Relaxed point defects in GaAl7O12 (R-3)

Each is one defect in a periodic cell, named by the atoms that it adds and removes. Nearby atoms may have rearranged, and its site needn't be the most stable one. Unless it was free, the lattice is the bulk crystal's, which may come from another functional.

Cu in place of one Ga atom (Al28CuGa3O48, charge -2), loosely relaxed in r2SCAN:
80
Lattice="-4.7878 -8.2928 0 -9.5756 0 0 0 -5.5285 -8.7039" pbc="T T T"
Al -11.951 -12.433 -8.451
Al -7.197 -12.429 -8.451
Al -9.576 -8.314 -8.451
Al -4.787 -8.295 -8.468
O -13.528 -12.111 -7.661
O -8.51 -7.11 -7.66
O -1.9 -5.662 -7.66
O -8.873 -12.358 -7.646
O -6.261 -11.062 -7.598
O -11.052 -11.018 -7.646
O -8.8 -9.801 -7.647
O -4.057 -9.73 -7.623
O -11.23 -8.186 -7.599
O -6.396 -8.208 -7.622
O -3.908 -6.944 -7.622
O -6.447 -5.635 -7.599
Cu -9.575 -5.531 -7.359
Al -12.005 -9.658 -6.774
Al -7.147 -9.655 -6.774
Al -4.786 -5.572 -6.773
Al -4.791 -11.144 -6.278
Al -7.251 -6.869 -6.278
Al -2.319 -6.874 -6.279
Ga -9.575 -11.059 -6.227
O -12.691 -10.937 -5.446
O -7.861 -10.944 -5.405
O -5.702 -9.678 -5.438
O -10.533 -9.634 -5.406
O -7.91 -8.424 -5.446
O -3.133 -8.398 -5.438
O -5.527 -6.813 -5.437
O -3.337 -5.528 -5.446
O -5.542 -4.31 -5.406
O -10.375 -6.866 -5.324
O -8.021 -5.556 -5.325
O -0.755 -4.173 -5.325
Al -9.569 -8.269 -4.581
Al -4.787 -8.296 -4.6
Al -7.207 -4.157 -4.581
Al -2.374 -4.168 -4.58
Al -9.575 -5.532 -4.29
Al -11.986 -9.656 -4.121
Al -7.155 -9.673 -4.121
Al -4.796 -5.556 -4.12
O -13.64 -9.592 -3.292
O -8.819 -9.517 -3.296
O -6.272 -8.272 -3.292
O -8.857 -7.019 -3.261
O -4.024 -7.019 -3.292
O -11.223 -5.408 -3.26
O -8.645 -4.165 -3.261
O -3.831 -4.191 -3.295
O -6.5 -2.882 -3.296
O -11.056 -8.324 -3.209
O -6.417 -5.417 -3.21
O -1.677 -2.851 -3.21
Ga -4.788 -2.767 -2.475
Al -11.951 -6.889 -2.429
Al -7.211 -6.91 -2.429
Al -9.563 -2.794 -2.429
Al -9.589 -8.273 -1.939
Al -7.194 -4.174 -1.939
Al -2.365 -4.148 -1.939
Ga -4.786 -8.295 -1.849
O -12.634 -8.181 -1.055
O -7.929 -8.19 -1.139
O -10.5 -6.897 -1.083
O -5.751 -6.857 -1.057
O -7.93 -5.652 -1.083
O -3.124 -5.627 -1.139
O -10.295 -4.049 -1.082
O -5.548 -4.045 -1.064
O -8.096 -2.779 -1.139
O -3.301 -2.787 -1.065
O -0.763 -1.558 -1.056
O -5.513 -1.472 -1.065
Al -9.576 -5.532 -0.228
Al -4.757 -5.492 -0.221
Al -7.163 -1.431 -0.22
Al -2.442 -1.377 -0.22

Cu in place of one Ga atom (Al28CuGa3O48, charge +2), loosely relaxed in r2SCAN:
80
Lattice="-4.7878 -8.2928 0 -9.5756 0 0 0 -5.5285 -8.7039" pbc="T T T"
Al -11.929 -12.454 -8.485
Al -7.192 -12.395 -8.486
Al -9.609 -8.322 -8.486
Al -4.789 -8.293 -8.508
O -8.843 -12.353 -7.66
O -11.066 -11.043 -7.659
O -8.817 -9.771 -7.66
O -13.611 -12.312 -7.601
O -6.243 -11.06 -7.611
O -4.059 -9.803 -7.64
O -11.241 -8.169 -7.609
O -6.458 -8.17 -7.642
O -8.642 -6.938 -7.602
O -3.842 -6.904 -7.641
O -6.455 -5.649 -7.61
O -1.689 -5.627 -7.603
Al -11.972 -9.674 -6.791
Al -7.178 -9.673 -6.794
Al -4.787 -5.53 -6.793
Cu -9.575 -5.53 -6.706
Al -4.785 -11.009 -6.301
Al -7.141 -6.937 -6.303
Al -2.435 -6.935 -6.299
Ga -9.575 -11.056 -6.242
O -12.702 -10.946 -5.473
O -5.712 -9.662 -5.459
O -7.914 -8.406 -5.473
O -3.141 -8.413 -5.46
O -5.51 -6.811 -5.459
O -3.323 -5.53 -5.476
O -7.852 -10.95 -5.431
O -10.531 -9.62 -5.431
O -10.338 -6.777 -5.411
O -8.106 -5.565 -5.415
O -5.553 -4.312 -5.43
O -0.698 -4.244 -5.412
Al -9.533 -8.309 -4.586
Al -4.786 -8.296 -4.592
Al -2.429 -4.177 -4.587
Al -7.188 -4.102 -4.586
Al -7.146 -9.673 -4.136
Al -11.987 -9.646 -4.135
Al -4.804 -5.56 -4.133
Al -9.575 -5.529 -4.024
O -13.636 -9.586 -3.307
O -8.798 -9.513 -3.295
O -11.031 -8.273 -3.29
O -6.272 -8.273 -3.308
O -8.84 -7.022 -3.269
O -4.029 -7.016 -3.307
O -11.238 -5.422 -3.269
O -6.47 -5.418 -3.288
O -3.838 -4.209 -3.295
O -8.65 -4.143 -3.269
O -6.512 -2.863 -3.295
O -1.648 -2.894 -3.291
Ga -4.787 -2.764 -2.502
Al -11.97 -6.91 -2.432
Al -7.183 -6.912 -2.433
Al -9.574 -2.764 -2.434
Al -9.559 -8.272 -1.925
Ga -4.788 -8.293 -1.891
Al -2.385 -4.17 -1.925
Al -7.204 -4.142 -1.925
O -12.644 -8.178 -1.075
O -7.887 -8.189 -1.096
O -10.496 -6.902 -1.104
O -5.749 -6.859 -1.079
O -3.146 -5.662 -1.095
O -7.928 -5.64 -1.107
O -10.305 -4.047 -1.104
O -5.562 -4.034 -1.077
O -3.303 -2.801 -1.078
O -8.12 -2.739 -1.097
O -5.501 -1.458 -1.08
O -0.761 -1.549 -1.077
Al -9.576 -5.529 -0.25
Al -4.808 -5.5 -0.279
Al -7.15 -1.381 -0.278
Al -2.409 -1.413 -0.279

Cu in place of one Ga atom (Al28CuGa3O48, charge -4), loosely relaxed in r2SCAN:
80
Lattice="-4.7878 -8.2928 0 -9.5756 0 0 0 -5.5285 -8.7039" pbc="T T T"
Al -4.783 -8.301 -8.612
Al -11.946 -12.432 -8.456
Al -7.199 -12.44 -8.456
Al -9.566 -8.326 -8.456
O -13.532 -12.121 -7.669
O -8.505 -7.106 -7.669
O -1.888 -5.676 -7.669
O -8.868 -12.361 -7.629
O -6.271 -11.091 -7.569
O -11.043 -11.026 -7.628
O -8.799 -9.81 -7.631
O -4.067 -9.734 -7.634
O -11.199 -8.198 -7.569
O -6.382 -8.203 -7.632
O -3.899 -6.965 -7.633
O -6.454 -5.616 -7.568
Cu -9.57 -5.536 -7.358
Al -12.02 -9.668 -6.785
Al -7.135 -9.644 -6.785
Al -4.77 -5.593 -6.785
Al -4.804 -11.147 -6.298
Al -7.235 -6.863 -6.299
Al -2.309 -6.899 -6.299
Ga -9.569 -11.068 -6.158
O -12.717 -10.94 -5.501
O -7.887 -8.406 -5.501
O -3.32 -5.563 -5.502
O -7.834 -10.952 -5.388
O -5.697 -9.676 -5.44
O -10.535 -9.622 -5.389
O -3.136 -8.408 -5.44
O -5.517 -6.825 -5.44
O -5.551 -4.335 -5.388
O -10.364 -6.87 -5.341
O -8.022 -5.559 -5.341
O -0.751 -4.188 -5.341
Al -4.783 -8.302 -4.598
Al -9.53 -8.237 -4.572
Al -7.254 -4.152 -4.57
Al -2.354 -4.225 -4.573
Al -9.572 -5.538 -4.274
Al -12.009 -9.655 -4.117
Al -7.13 -9.659 -4.117
Al -4.785 -5.591 -4.117
O -13.683 -9.593 -3.3
O -8.645 -9.211 -3.301
O -6.241 -8.239 -3.299
O -4.001 -7.07 -3.3
O -8.853 -6.923 -3.256
O -11.132 -5.466 -3.256
O -3.641 -4.502 -3.301
O -8.728 -4.224 -3.256
O -6.852 -2.896 -3.299
O -11.049 -8.329 -3.21
O -6.413 -5.423 -3.211
O -1.672 -2.86 -3.211
Ga -4.782 -2.77 -2.929
Al -11.923 -6.888 -2.432
Al -7.226 -6.898 -2.431
Al -9.564 -2.826 -2.432
Al -9.572 -8.317 -1.932
Ga -4.782 -8.302 -1.857
Al -7.162 -4.149 -1.933
Al -2.401 -4.146 -1.932
O -12.635 -8.192 -1.052
O -7.912 -8.162 -1.109
O -10.484 -6.912 -1.064
O -5.739 -6.866 -1.052
O -3.096 -5.662 -1.109
O -7.924 -5.643 -1.063
O -10.303 -4.061 -1.063
O -8.128 -2.791 -1.109
O -0.76 -1.557 -1.052
O -5.602 -4.103 -0.987
O -3.223 -2.817 -0.989
O -5.525 -1.401 -0.989
Al -9.57 -5.539 -0.215
Al -4.759 -5.491 -0.222
Al -7.15 -1.436 -0.223
Al -2.441 -1.393 -0.224

Cu in place of one Ga atom (Al28CuGa3O48, charge -3, atomic moments summing to 0.9 μB), loosely relaxed in r2SCAN:
80
Lattice="-4.7878 -8.2928 0 -9.5756 0 0 0 -5.5285 -8.7039" pbc="T T T"
Al -11.926 -12.437 -8.458
Al -7.206 -12.406 -8.457
Al -9.593 -8.334 -8.457
Al -4.787 -8.294 -8.473
O -13.524 -12.103 -7.676
O -8.507 -7.116 -7.675
O -1.907 -5.663 -7.676
O -8.872 -12.355 -7.644
O -11.049 -11.019 -7.644
O -6.27 -11.047 -7.573
O -8.802 -9.802 -7.645
O -4.061 -9.728 -7.625
O -11.237 -8.203 -7.573
O -6.393 -8.205 -7.624
O -3.907 -6.949 -7.624
O -6.428 -5.633 -7.574
Cu -9.574 -5.528 -7.505
Al -12.013 -9.664 -6.764
Al -7.148 -9.646 -6.764
Al -4.777 -5.574 -6.764
Al -4.799 -11.137 -6.281
Al -7.242 -6.864 -6.281
Al -2.32 -6.884 -6.282
Ga -9.574 -11.059 -6.23
O -12.686 -10.951 -5.47
O -7.924 -8.42 -5.47
O -3.326 -5.515 -5.471
O -7.866 -10.941 -5.406
O -5.705 -9.672 -5.437
O -10.532 -9.64 -5.407
O -3.136 -8.404 -5.437
O -5.521 -6.813 -5.437
O -5.538 -4.306 -5.407
O -10.37 -6.864 -5.34
O -8.024 -5.552 -5.341
O -0.756 -4.179 -5.342
Al -9.572 -8.269 -4.586
Al -7.206 -4.16 -4.586
Al -2.371 -4.166 -4.586
Al -4.787 -8.295 -4.517
Al -9.575 -5.531 -4.302
Al -11.991 -9.66 -4.126
Al -7.156 -9.666 -4.126
Al -4.79 -5.558 -4.126
O -13.631 -9.637 -3.342
O -8.819 -9.52 -3.302
O -6.316 -8.258 -3.342
O -8.852 -7.016 -3.276
O -3.989 -6.988 -3.344
O -11.223 -5.413 -3.276
O -8.65 -4.161 -3.276
O -3.832 -4.191 -3.301
O -6.499 -2.88 -3.302
O -11.037 -8.323 -3.231
O -6.425 -5.401 -3.231
O -1.687 -2.867 -3.232
Ga -4.788 -2.767 -2.477
Al -11.964 -6.904 -2.439
Al -7.191 -6.913 -2.439
Al -9.571 -2.775 -2.439
Al -9.584 -8.26 -1.945
Al -7.208 -4.175 -1.945
Al -2.357 -4.159 -1.945
Ga -4.786 -8.296 -1.596
O -7.927 -8.191 -1.144
O -10.459 -6.876 -1.092
O -7.968 -5.625 -1.092
O -3.126 -5.629 -1.144
O -10.297 -4.095 -1.092
O -5.56 -4.023 -1.065
O -8.096 -2.775 -1.144
O -3.314 -2.808 -1.066
O -5.489 -1.472 -1.066
O -12.442 -8.173 -1.05
O -5.852 -6.695 -1.05
O -0.852 -1.727 -1.05
Al -9.575 -5.532 -0.236
Al -4.762 -5.471 -0.226
Al -7.142 -1.436 -0.226
Al -2.457 -1.393 -0.226

Cu in place of one Ga atom (Al28CuGa3O48, charge -1, atomic moments summing to 1 μB), loosely relaxed in r2SCAN:
80
Lattice="-4.7878 -8.2928 0 -9.5756 0 0 0 -5.5285 -8.7039" pbc="T T T"
Al -11.959 -12.445 -8.462
Al -7.204 -12.435 -8.465
Al -9.569 -8.305 -8.463
Al -4.786 -8.304 -8.475
O -8.869 -12.356 -7.65
O -13.6 -12.245 -7.658
O -11.068 -11.034 -7.651
O -8.808 -9.791 -7.651
O -8.543 -7.035 -7.668
O -1.825 -5.654 -7.672
O -6.26 -11.07 -7.601
O -4.061 -9.778 -7.623
O -11.229 -8.184 -7.606
O -6.41 -8.196 -7.618
O -3.891 -6.94 -7.624
O -6.445 -5.637 -7.605
Cu -9.575 -5.529 -6.876
Al -11.992 -9.663 -6.782
Al -7.158 -9.665 -6.781
Al -4.785 -5.557 -6.779
Al -4.791 -11.093 -6.28
Al -7.203 -6.896 -6.288
Al -2.376 -6.89 -6.305
Ga -9.576 -11.058 -6.232
O -12.691 -10.949 -5.461
O -7.913 -8.416 -5.459
O -3.325 -5.523 -5.454
O -7.861 -10.941 -5.413
O -5.707 -9.669 -5.445
O -10.533 -9.623 -5.42
O -3.131 -8.399 -5.449
O -10.337 -6.811 -5.413
O -5.515 -6.812 -5.444
O -5.54 -4.311 -5.413
O -8.029 -5.562 -5.342
O -0.739 -4.184 -5.344
Al -9.564 -8.264 -4.599
Al -4.785 -8.295 -4.601
Al -7.196 -4.154 -4.579
Al -2.379 -4.16 -4.582
Al -9.564 -5.516 -4.185
Al -11.984 -9.658 -4.129
Al -7.158 -9.671 -4.124
Al -4.793 -5.553 -4.123
O -13.637 -9.592 -3.301
O -8.822 -9.511 -3.303
O -11.046 -8.299 -3.251
O -6.274 -8.27 -3.301
O -8.859 -7.012 -3.271
O -4.023 -7.018 -3.299
O -11.219 -5.416 -3.266
O -8.644 -4.155 -3.257
O -3.828 -4.196 -3.291
O -6.501 -2.876 -3.295
O -6.423 -5.415 -3.225
O -1.675 -2.859 -3.226
Ga -4.785 -2.766 -2.477
Al -11.956 -6.897 -2.428
Al -7.205 -6.907 -2.432
Al -9.57 -2.783 -2.426
Al -9.587 -8.276 -1.94
Ga -4.789 -8.299 -1.871
Al -7.19 -4.166 -1.933
Al -2.372 -4.155 -1.932
O -12.641 -8.182 -1.068
O -7.927 -8.188 -1.134
O -10.503 -6.899 -1.093
O -5.755 -6.871 -1.066
O -7.932 -5.649 -1.093
O -3.132 -5.642 -1.117
O -5.546 -4.051 -1.063
O -10.299 -4.047 -1.088
O -8.099 -2.772 -1.13
O -3.298 -2.79 -1.062
O -0.76 -1.554 -1.065
O -5.511 -1.47 -1.066
Al -9.579 -5.532 -0.236
Al -4.781 -5.52 -0.234
Al -7.166 -1.417 -0.232
Al -2.425 -1.377 -0.235

Cu in place of one Ga atom (Al56CuGa7O96, atomic moments summing to 1.9 μB), relaxed in r2SCAN:
160
Lattice="0 11.057 4.352 9.5756 -5.5285 4.352 9.5756 5.5285 -4.352" pbc="T T T"
Cu 9.576 5.529 -2.414
Al 7.179 4.146 -1.938
Al 11.971 4.144 -1.938
Al 9.576 8.295 -1.938
O 3.865 1.395 -1.09
O 8.618 1.432 -1.062
O 13.44 1.394 -1.089
O 11.233 2.649 -1.103
O 16.011 2.65 -1.09
O 6.439 2.653 -1.091
O 4.063 4.249 -1.089
O 13.633 4.249 -1.092
O 6.253 5.533 -1.103
O 13.602 6.747 -1.062
O 6.506 8.406 -1.062
O 11.24 8.404 -1.103
O 8.654 9.682 -1.091
O 11.224 10.942 -1.089
O 8.851 12.54 -1.09
O 8.806 4.249 -1.039
O 11.069 5.501 -1.039
O 8.852 6.835 -1.039
Al 4.789 2.764 -0.237
Al 9.593 2.776 -0.231
Al 14.363 2.766 -0.237
Al 7.183 6.889 -0.231
Al 11.95 6.919 -0.231
Al 9.574 11.056 -0.236
Al 2.411 1.381 0.24
Al 7.168 1.4 0.231
Al 11.994 1.384 0.235
Al 16.749 1.397 0.24
Al 4.777 5.506 0.235
Al 9.575 5.528 0.24
Al 14.355 5.507 0.231
Al 7.204 9.678 0.231
Al 11.956 9.695 0.235
Al 9.566 13.806 0.24
O 3.126 -0.109 1.106
O 7.855 -0.114 1.062
O 12.7 -0.11 1.106
O 17.418 -0.12 1.069
O 5.513 1.465 1.055
O 10.338 1.546 1.065
O 15.087 1.465 1.056
O 0.763 1.561 1.069
O 3.301 2.787 1.056
O 8.11 2.762 1.102
O 12.875 2.786 1.056
O 17.682 2.761 1.105
O 5.551 4.042 1.057
O 10.302 4.043 1.091
O 15.126 4.042 1.056
O 3.13 5.642 1.106
O 7.926 5.642 1.091
O 12.704 5.643 1.102
O 5.746 6.859 1.065
O 10.499 6.9 1.091
O 15.323 6.859 1.062
O 7.913 8.18 1.102
O 12.643 8.179 1.065
O 5.549 9.84 1.062
O 10.3 9.757 1.056
O 8.087 11.078 1.056
O 12.896 11.053 1.106
O 10.339 12.333 1.056
O 7.918 13.933 1.105
O 10.546 15.143 1.069
Al 4.789 -0.015 1.926
Ga 9.575 -0.002 1.878
Al 14.367 -0.014 1.927
Al 2.38 4.15 1.927
Al 7.192 4.156 1.928
Al 11.956 4.151 1.928
Al 16.77 4.155 1.927
Ga 4.787 8.294 1.878
Al 9.579 8.279 1.928
Ga 14.365 8.292 1.878
Al 7.168 12.445 1.927
Al 11.98 12.449 1.927
Al 7.169 -1.392 2.425
Al 11.983 -1.388 2.426
Al 9.574 2.779 2.428
Al 2.382 6.901 2.426
Al 7.196 6.904 2.428
Al 11.957 6.901 2.428
Al 16.772 6.904 2.425
Al 4.786 11.072 2.425
Al 14.361 11.071 2.426
Ga 4.787 2.765 2.472
Ga 14.363 2.764 2.472
Ga 9.576 11.057 2.472
O 11.232 -2.878 3.246
O 6.254 0.005 3.246
O 11.24 2.873 3.247
O 6.444 5.414 3.247
O 16.02 5.413 3.246
O 1.468 8.298 3.246
O 11.043 8.298 3.247
O 6.453 11.167 3.246
O 16.028 11.166 3.246
O 8.613 -4.096 3.288
O 8.811 -1.278 3.295
O 11.063 -0.022 3.296
O 13.603 1.216 3.29
O 8.85 1.301 3.295
O 6.508 2.88 3.288
O 3.828 4.197 3.29
O 8.652 4.159 3.262
O 13.403 4.197 3.288
O 11.223 5.413 3.263
O 4.025 7.015 3.295
O 8.851 7.013 3.262
O 13.599 7.014 3.294
O 6.277 8.271 3.294
O 15.852 8.27 3.296
O 8.816 9.509 3.288
O 18.392 9.506 3.288
O 4.064 9.593 3.296
O 13.639 9.592 3.296
O 1.722 11.174 3.288
O 11.296 11.172 3.29
Al 9.581 -2.747 4.116
Al 7.195 1.365 4.117
Al 11.947 1.378 4.119
Al 4.796 5.55 4.119
Al 9.576 5.529 4.121
Al 14.372 5.549 4.118
Al 2.406 9.662 4.116
Al 7.16 9.672 4.117
Al 11.984 9.657 4.119
Al 16.74 9.671 4.115
Al 9.575 0 4.585
Al 7.204 4.15 4.587
Al 11.955 4.163 4.587
Al 4.788 8.293 4.585
Al 9.568 8.271 4.587
Al 14.364 8.292 4.585
O 10.302 -1.484 5.44
O 7.927 0.114 5.44
O 10.498 1.369 5.441
O 12.644 2.648 5.415
O 10.3 4.228 5.408
O 5.547 4.312 5.415
O 8.087 5.551 5.408
O 5.512 6.809 5.441
O 10.339 6.806 5.408
O 15.089 6.808 5.44
O 3.139 8.406 5.439
O 12.716 8.407 5.441
O 10.536 9.625 5.415
O 5.711 9.663 5.439
O 15.286 9.664 5.44
O 7.911 2.654 5.456
O 12.897 5.523 5.456
O 7.919 8.408 5.456
Al 9.578 2.75 6.28
Al 7.168 6.916 6.28
Al 11.981 6.919 6.28
Ga 9.575 5.528 6.834

Cu in place of one Ga atom (Al56CuGa7O96, charge +1, atomic moments summing to 0.9 μB), relaxed in r2SCAN:
160
Lattice="0 11.057 4.352 9.5756 -5.5285 4.352 9.5756 5.5285 -4.352" pbc="T T T"
O 10.324 7.03 -3.241
Cu 9.576 5.525 -2.376
Al 7.15 4.142 -1.954
Al 11.992 4.132 -1.946
Al 9.564 8.313 -1.918
O 3.865 1.392 -1.087
O 8.624 1.448 -1.068
O 13.441 1.393 -1.088
O 16.013 2.65 -1.086
O 6.441 2.661 -1.095
O 11.237 2.655 -1.106
O 4.06 4.246 -1.088
O 13.634 4.249 -1.094
O 8.823 4.284 -1.083
O 6.257 5.531 -1.104
O 13.597 6.747 -1.065
O 6.508 8.404 -1.064
O 11.233 8.398 -1.104
O 8.651 9.687 -1.091
O 11.222 10.937 -1.092
O 8.85 12.542 -1.087
O 11.06 5.5 -1.045
O 8.857 6.841 -1.021
Al 4.789 2.765 -0.235
Al 9.616 2.766 -0.231
Al 14.362 2.766 -0.235
Al 7.167 6.892 -0.223
Al 11.96 6.936 -0.225
Al 9.574 11.057 -0.233
Al 2.428 1.363 0.231
Al 7.167 1.402 0.223
Al 12.001 1.379 0.239
Al 16.742 1.406 0.233
Al 4.771 5.503 0.238
Al 14.357 5.505 0.227
Al 7.202 9.682 0.232
Al 11.955 9.7 0.24
Al 9.564 13.801 0.233
Al 9.578 5.548 0.286
O 3.126 -0.115 1.106
O 7.854 -0.107 1.058
O 12.698 -0.112 1.11
O 17.434 -0.107 1.087
O 5.514 1.467 1.051
O 15.09 1.463 1.057
O 10.34 1.551 1.065
O 3.289 2.774 1.058
O 8.114 2.786 1.072
O 12.876 2.785 1.058
O 17.689 2.755 1.109
O 0.728 4.005 1.086
O 5.545 4.04 1.059
O 10.302 4.048 1.078
O 15.125 4.041 1.053
O 3.126 5.635 1.107
O 7.924 5.639 1.086
O 12.694 5.64 1.089
O 5.744 6.856 1.065
O 10.502 6.908 1.093
O 15.322 6.857 1.059
O 7.915 8.178 1.097
O 12.643 8.181 1.065
O 5.549 9.841 1.061
O 10.299 9.759 1.058
O 8.089 11.081 1.055
O 12.897 11.053 1.107
O 10.34 12.337 1.056
O 7.917 13.944 1.104
O 10.546 15.143 1.082
Al 4.795 -0.012 1.925
Ga 9.574 -0.001 1.876
Al 14.359 -0.008 1.93
Al 2.385 4.145 1.931
Al 11.958 4.148 1.93
Al 7.185 4.16 1.933
Al 16.762 4.157 1.927
Ga 4.785 8.294 1.877
Al 9.578 8.287 1.935
Ga 14.367 8.292 1.877
Al 7.169 12.445 1.922
Al 11.981 12.442 1.928
Al 7.166 -1.39 2.421
Al 11.979 -1.394 2.433
Al 9.575 2.783 2.43
Al 2.382 6.898 2.426
Al 7.194 6.906 2.434
Al 11.956 6.904 2.435
Al 16.771 6.903 2.424
Al 4.789 11.071 2.423
Al 14.362 11.069 2.428
Ga 4.789 2.763 2.474
Ga 14.362 2.764 2.474
Ga 9.576 11.059 2.473
O 6.252 0.006 3.242
O 11.24 2.873 3.245
O 6.444 5.414 3.249
O 16.019 5.413 3.244
O 1.465 8.298 3.248
O 6.457 11.172 3.242
O 8.614 -4.1 3.296
O 11.218 -2.895 3.267
O 8.806 -1.276 3.296
O 11.059 -0.029 3.301
O 13.602 1.214 3.292
O 8.849 1.304 3.286
O 6.512 2.88 3.281
O 3.825 4.193 3.292
O 8.651 4.16 3.258
O 13.401 4.197 3.284
O 11.222 5.411 3.259
O 4.024 7.015 3.297
O 8.852 7.014 3.262
O 13.597 7.014 3.293
O 6.277 8.272 3.293
O 11.041 8.3 3.252
O 15.851 8.268 3.295
O 8.817 9.511 3.288
O 18.395 9.51 3.293
O 4.065 9.593 3.295
O 13.64 9.591 3.301
O 1.72 11.17 3.295
O 11.295 11.174 3.294
O 16.035 11.164 3.253
Al 9.557 -2.743 4.099
Al 7.195 1.365 4.115
Al 11.945 1.376 4.12
Al 4.796 5.549 4.121
Al 9.575 5.528 4.118
Al 14.37 5.549 4.115
Al 2.412 9.656 4.103
Al 7.161 9.674 4.115
Al 11.983 9.657 4.124
Al 16.742 9.662 4.097
Al 9.572 -0.004 4.583
Al 7.205 4.149 4.589
Al 11.955 4.162 4.588
Al 4.792 8.292 4.584
Al 9.567 8.271 4.591
Al 14.362 8.29 4.584
O 7.928 0.111 5.439
O 10.495 1.36 5.443
O 12.64 2.645 5.416
O 10.299 4.227 5.409
O 5.55 4.312 5.418
O 8.09 5.551 5.41
O 5.512 6.809 5.445
O 10.339 6.803 5.412
O 15.089 6.811 5.44
O 3.133 8.405 5.439
O 10.535 9.621 5.425
O 5.711 9.665 5.439
O 15.295 9.677 5.435
O 7.911 2.652 5.456
O 12.898 5.521 5.457
O 7.919 8.409 5.459
O 12.716 8.406 5.45
Al 9.577 2.746 6.276
Al 7.169 6.917 6.276
Al 11.982 6.913 6.277
Ga 9.576 5.526 6.826
